Relaxed structures from a DFT study of the aqueous equilibrium [TeO(OH)5]⁻ + H3PO4 ⇌ [Te(HPO4)(OH)5]⁻ + H2O; ligand, in any protonation state: phosphate

They can include metastable forms and fragments. Learned potentials proposed many of the starting structures.

A dissolved species (6 H, 9 O, 1 P and 1 Te atoms, charge -1, singlet), relaxed in B3LYP-D4 in a continuum of water:
17
pbc="F F F"
Te 0.589 0.622 -0.313
O -0.411 -3.272 1.597
P -0.752 -2.161 0.668
O 0.358 -0.995 0.846
O -0.884 -2.443 -0.808
O -2.102 -1.467 1.211
O -1.348 0.954 0.01
O 0.734 2.184 -1.495
O 2.498 0.203 -0.455
O 0.286 -0.387 -1.943
O 1.036 1.653 1.303
H -2.22 -0.583 0.8
H -1.747 1.356 -0.784
H 0.94 2.976 -0.966
H 2.979 0.581 0.304
H -0.179 -1.241 -1.669
H 0.223 2.021 1.696

A dissolved species (6 H, 9 O, 1 P and 1 Te atoms, charge -1, singlet), relaxed in B3LYP-D4 in a continuum of water:
17
pbc="F F F"
Te 0.645 -0.035 0.62
O -2.14 -1.898 -2.303
P -1.829 -0.826 -1.321
O -0.292 -1.016 -0.846
O -2.673 -0.68 -0.08
O -1.802 0.572 -2.123
O 1.237 -1.747 1.37
O -0.904 -0.122 1.788
O 1.686 0.858 2.028
O 2.146 0.002 -0.661
O -0.054 1.691 -0.08
H -1.417 1.284 -1.573
H 2.033 -2.053 0.897
H -1.701 -0.336 1.207
H 1.537 1.821 1.983
H 2.923 0.4 -0.224
H 0.605 2.085 -0.682

A dissolved species (6 H, 9 O, 1 P and 1 Te atoms, charge -1, singlet), relaxed in B3LYP-D4 in a continuum of water:
17
pbc="F F F"
Te -0.52 0.561 -0.454
O 0.011 -1.345 -0.184
P 0.564 -2.019 1.181
O 0.662 -3.486 0.962
O -0.269 -1.487 2.319
O 2.066 -1.445 1.297
O 1.165 1.158 0.422
O -1.39 0.653 1.279
O -1.06 2.405 -0.864
O 0.408 0.338 -2.182
O -2.226 -0.035 -1.214
H 2.074 -0.468 1.226
H 1.836 1.344 -0.261
H -1.058 -0.131 1.822
H -0.426 3.029 -0.464
H 0.279 1.143 -2.718
H -2.117 -0.215 -2.166

A dissolved species (6 H, 9 O, 1 P and 1 Te atoms, charge -1, singlet), relaxed in B3LYP-D4 in a continuum of water:
17
pbc="F F F"
Te -0.637 -0.177 0.524
O 1.319 -0.013 0.154
P 2.024 0.915 -0.971
O 1.331 2.254 -0.954
O 3.496 0.846 -0.769
O 1.684 0.147 -2.347
O -0.433 -2.136 0.621
O -0.992 -0.451 -1.407
O -2.541 -0.248 1.006
O -0.94 1.721 0.256
O -0.073 0.03 2.4
H 0.725 -0.044 -2.415
H -0.141 -2.39 1.517
H -2.787 -1.167 1.22
H -1.048 -1.406 -1.595
H -0.864 0.029 2.97
H -0.123 2.09 -0.209

A dissolved species with 12 outer waters (30 H, 21 O, 1 P and 1 Te atoms, charge -1, singlet), relaxed in B3LYP-D4 in a continuum of water:
53
pbc="F F F"
Te 1.358 -0.076 0.774
O -1.652 -2.043 -1.872
P -1.314 -1.157 -0.713
O 0.275 -1.055 -0.609
O -1.844 -1.56 0.647
O -1.782 0.331 -1.072
O 2.237 -1.795 1.178
O 0.089 -0.521 2.205
O 2.512 0.805 2.072
O 2.584 0.21 -0.731
O 0.286 1.504 0.322
H -1.225 1.002 -0.609
H 2.806 -2.051 0.429
H -0.717 -0.947 1.796
H 2.082 1.626 2.459
H 3.263 0.9 -0.499
H 0.851 2.338 0.268
O -3.001 2.359 1.784
H -3.688 2.905 2.195
H -3.428 1.472 1.643
O 1.768 3.698 0.413
H 1.693 3.687 1.393
H 2.671 3.362 0.24
O -4.058 -0.12 1.433
H -4.593 -0.142 0.605
H -3.263 -0.659 1.21
O 0.037 -3.732 1.396
H 0.813 -3.142 1.343
H -0.71 -3.14 1.187
O 2.955 -2.029 -2.381
H 2.809 -1.255 -1.799
H 2.056 -2.319 -2.665
O -0.926 1.754 3.496
H -0.59 0.929 3.081
H -1.671 2.03 2.908
O 1.387 3.021 3.077
H 1.753 3.349 3.912
H 0.477 2.664 3.287
O 4.27 -1.01 -4.568
H 3.723 -0.281 -4.895
H 3.772 -1.367 -3.79
O -4.34 -2.352 -2.297
H -4.495 -2.318 -3.253
H -3.36 -2.272 -2.192
O -5.473 -0.237 -0.954
H -5.065 -0.975 -1.474
H -5.278 0.563 -1.465
O 4.18 2.182 0.221
H 4.032 1.806 1.11
H 5.139 2.27 0.116
O 0.504 -2.952 -3.315
H -0.284 -2.616 -2.824
H 0.377 -2.646 -4.226
